Relaxed structures: I-42m Zr3GeO8(101) on Fm-3m BaSe(100)

3 cells of Zr3GeO8(101) on 4 of BaSe(100), with [11-1] along [001]; the film is strained by +4.9% and −4.4% in the plane and −0.1% along its normal. The learned potential PET-MAD placed the film on the substrate, for up to three pairs of terminations. DFT then relaxed up to 6 Å on each side of the interface, with the rest of the substrate held and the rest of the film rigid, and the same atoms of each slab alone.

The strained slab of I-42m Zr3GeO8(101) alone (12 Ge, 96 O and 36 Zr atoms), relaxed in r2SCAN+rVV10:
144
Lattice="4.6734 4.6734 0 -9.3468 9.3468 0 0 0 32" pbc="T T F"
O 1.35 7.419 7.112
O -3.323 8.977 7.112
O -7.997 10.535 7.112
Zr 1.885 5.69 7.87
Zr -2.788 7.248 7.87
Zr -7.462 8.806 7.87
O 2.456 3.603 8.002
O -2.218 5.161 8.002
O -2.218 11.393 8.002
O 0.263 4.551 8.383
O -4.41 6.109 8.383
O -4.41 12.341 8.383
O -0.957 1.082 8.646
Zr 0.862 2.481 8.638
Zr -3.811 4.039 8.638
O -0.957 7.313 8.647
O -5.631 8.871 8.646
Zr -3.811 10.27 8.638
O 1.407 6.769 9.622
O -3.266 8.327 9.622
O -7.94 9.884 9.622
Zr 3.749 3.892 9.741
Zr -0.925 5.45 9.741
Zr -5.598 7.008 9.741
O -0.586 3.046 10.395
O 1.995 2.987 10.387
O -2.679 4.545 10.387
O -0.586 9.277 10.395
O -5.259 10.835 10.395
O -2.679 10.777 10.387
Ge -2.086 2.28 10.962
Ge -2.086 8.512 10.962
Ge -6.759 10.07 10.962
O 3.038 5.298 11.374
O -1.635 6.856 11.374
O -6.308 8.414 11.374
O 0.208 5.245 11.521
O -4.465 6.803 11.521
O -4.465 13.034 11.521
Zr 0.966 3.492 12.098
Zr -3.707 5.05 12.098
Zr -3.707 11.281 12.098
O 1.577 7.447 12.34
O -3.096 9.005 12.34
O -7.769 10.563 12.34
O -0.539 2.428 12.983
O -0.539 8.659 12.983
O -5.212 10.217 12.983
Zr 4.315 4.959 13.125
Zr -0.359 6.517 13.125
Zr -5.032 8.075 13.125
O 2.678 3.421 13.26
O -1.995 4.979 13.26
O -1.995 11.21 13.26
O 0.486 4.727 13.992
O -4.188 6.284 13.992
O -4.188 12.516 13.992
Zr -1.842 3.248 14.347
Zr -1.842 9.479 14.347
Zr -6.516 11.037 14.347
O 0.956 1.011 14.776
O 3.045 5.626 14.821
O -1.628 7.184 14.821
O 0.956 7.242 14.776
O -6.301 8.742 14.821
O -3.718 8.8 14.776
Ge 1.577 4.785 15.379
Ge -3.096 6.343 15.379
Ge -7.77 7.9 15.379
O 2.089 3.189 15.918
O -2.584 4.747 15.918
O -2.584 10.978 15.918
O -0.692 3.173 16.018
O -0.692 9.404 16.018
O -5.366 10.962 16.018
Zr 0.123 1.421 16.621
Zr 0.123 7.652 16.621
Zr -4.551 9.21 16.621
O 0.666 5.412 16.77
O -4.008 6.969 16.77
O -4.008 13.201 16.77
O 3.262 5.066 17.494
O -1.411 6.624 17.494
O -6.085 8.181 17.494
Zr -1.231 4.481 17.637
Zr -5.905 6.039 17.637
Zr -5.904 12.271 17.637
O -2.868 2.943 17.771
O -2.868 9.175 17.771
O -7.541 10.732 17.771
O -0.387 2.691 18.503
O -0.387 8.922 18.503
O -5.06 10.48 18.503
Zr 1.958 5.885 18.858
Zr -2.715 7.443 18.858
Zr -7.388 9.001 18.858
O 2.173 3.591 19.332
O -2.501 5.148 19.332
O 0.083 5.207 19.288
O -4.59 6.764 19.288
O -2.501 11.38 19.332
O -4.59 12.996 19.288
Ge 0.725 2.696 19.87
Ge -3.948 4.254 19.87
Ge -3.948 10.485 19.87
O 1.277 7.357 20.396
O -3.397 8.915 20.396
O -8.07 10.473 20.396
O 3.111 5.754 20.585
O -1.562 7.311 20.585
O -6.236 8.869 20.585
Zr 3.801 3.944 21.067
Zr -0.872 5.502 21.067
Zr -5.546 7.06 21.067
O -0.208 3.338 21.24
O -4.881 4.896 21.24
O -4.881 11.127 21.24
O 2.294 2.967 21.953
O -2.38 4.524 21.953
O -2.38 10.756 21.953
Zr -2.032 2.42 22.181
Zr -2.032 8.651 22.181
Zr -6.705 10.209 22.181
O 0.801 5.573 22.352
O -3.873 7.131 22.352
O -8.546 8.689 22.352
O 3.239 5.139 23.223
O -1.434 6.697 23.223
O -6.107 8.255 23.223
Zr 0.947 3.622 23.426
Zr -3.726 5.18 23.426
Zr -3.726 11.412 23.426
O -0.855 3.114 23.665
O -0.855 9.345 23.665
O -5.529 10.903 23.665
O 1.251 1.521 23.8
O 1.251 7.752 23.8
O -3.423 9.31 23.8
Ge 0.146 0.179 23.909
Ge 0.146 6.41 23.909
Ge -4.528 7.968 23.909
O 0.611 5.09 24.907
O -4.062 6.648 24.907
O -4.062 12.879 24.907
